Relaxed structures: Si0.71875Ge0.1875Sn0.09375/Si0.71875Ge0.28125 on Si0.71875Ge0.28125(001)

Each layer is strained to the substrate's lattice, and an alloy is one quasirandom cell.

Bulk Si0.71875Ge0.1875Sn0.09375, strained in its (001) plane (6 Ge, 23 Si and 3 Sn atoms), relaxed in r2SCAN+rVV10:
32
Lattice="7.7683 0 0 0 7.7683 0 0 0 11.2533" pbc="T T T"
Si 3.928 0.004 0.749
Si 3.865 3.875 0.74
Sn 0.033 3.981 0.779
Si 7.721 7.675 0.802
Si 5.812 0.009 2.131
Ge 1.954 7.747 2.145
Ge 5.71 3.862 2.233
Si 2.071 3.891 2.253
Si 5.812 1.874 3.549
Si 1.959 1.939 3.573
Si 1.974 5.817 3.593
Ge 5.797 5.889 3.566
Si 3.905 1.898 4.93
Si 7.748 1.92 4.904
Si 0.005 5.843 4.929
Si 3.879 5.86 4.945
Si 3.995 3.897 6.204
Si 7.648 3.878 6.225
Si 0.002 0.006 6.328
Si 3.883 7.748 6.309
Si 1.976 0.004 7.663
Sn 1.948 3.888 7.688
Si 5.806 3.914 7.681
Si 5.793 7.757 7.672
Si 5.711 1.942 8.977
Si 2.07 1.809 9.089
Si 5.822 5.851 9.089
Ge 1.932 5.968 9.202
Sn 7.748 1.82 10.445
Si 7.712 5.962 10.496
Ge 3.913 1.924 10.566
Ge 3.929 5.841 10.598

A superlattice of the two layers (20 Ge, 72 Si and 4 Sn atoms), relaxed in r2SCAN:
96
Lattice="7.7683 0 0 0 7.7683 0 0 0 33.3224" pbc="T T T"
Si 3.885 0.016 0.729
Si 7.761 0.019 0.703
Sn 0.035 3.872 0.74
Si 3.844 3.875 0.758
Ge 1.934 0.018 2.145
Si 5.828 0.038 2.055
Ge 5.716 3.857 2.216
Si 2.05 3.876 2.262
Si 5.807 1.87 3.53
Ge 5.822 5.912 3.511
Si 1.961 1.947 3.599
Si 1.95 5.83 3.565
Si 3.913 1.899 4.933
Si 7.738 1.922 4.902
Si 0 5.853 4.92
Si 3.885 5.874 4.893
Si 4 3.915 6.182
Si 7.643 3.884 6.216
Si 0 0.01 6.326
Si 3.887 7.742 6.296
Si 1.979 0.003 7.656
Sn 1.952 3.893 7.678
Si 5.804 3.921 7.673
Si 5.792 7.755 7.668
Si 5.712 1.944 8.97
Si 2.071 1.807 9.087
Si 5.824 5.853 9.087
Ge 1.932 5.971 9.204
Sn 7.745 1.815 10.451
Si 7.708 5.968 10.5
Ge 3.919 1.919 10.568
Ge 3.936 5.843 10.6
Si 3.944 0 12.016
Si 3.872 3.875 11.989
Sn 0.036 3.985 12.031
Si 7.707 7.669 12.077
Ge 1.96 7.736 13.392
Si 5.808 7.767 13.443
Si 2.08 3.895 13.498
Ge 5.713 3.858 13.489
Si 1.963 1.935 14.797
Si 5.816 1.896 14.839
Si 1.99 5.814 14.853
Ge 5.788 5.852 14.876
Si 0.018 1.935 16.159
Si 3.876 1.927 16.18
Si 0.034 5.817 16.194
Si 3.858 5.823 16.264
Si 0.023 0.004 17.543
Si 0.008 3.865 17.532
Ge 3.87 0.014 17.616
Si 3.881 3.855 17.552
Si 5.87 0.026 18.923
Si 5.835 3.847 18.887
Si 1.938 3.865 18.902
Si 1.904 0.006 18.974
Si 5.841 1.945 20.289
Si 1.931 1.96 20.295
Si 1.932 5.797 20.272
Ge 5.839 5.814 20.274
Si 3.882 1.964 21.63
Si 3.856 5.797 21.632
Si 0.005 1.971 21.651
Si 0.031 5.79 21.656
Si 3.898 3.885 23.004
Si 7.756 3.881 23.018
Ge 0.04 7.766 23.021
Ge 3.844 7.761 23.008
Ge 1.94 3.885 24.408
Si 5.828 3.89 24.359
Ge 5.822 7.759 24.417
Si 1.946 7.764 24.466
Si 1.959 1.934 25.798
Ge 5.807 1.987 25.795
Si 1.935 5.832 25.824
Ge 5.832 5.778 25.822
Ge 0.029 1.948 27.215
Si 3.854 1.985 27.169
Si 0.023 5.818 27.218
Si 3.858 5.784 27.175
Ge 3.881 0.002 28.502
Si 0.015 3.907 28.601
Si 3.863 3.883 28.571
Si 0.001 7.744 28.589
Si 5.81 0.018 29.906
Si 5.816 3.867 29.916
Si 1.956 7.761 29.916
Si 1.946 3.893 29.962
Si 1.96 1.92 31.271
Si 5.798 1.932 31.279
Ge 5.792 5.837 31.299
Si 1.965 5.851 31.3
Si 0.003 1.838 32.563
Si 0.023 5.936 32.61
Si 3.869 1.946 32.681
Si 3.849 5.828 32.729
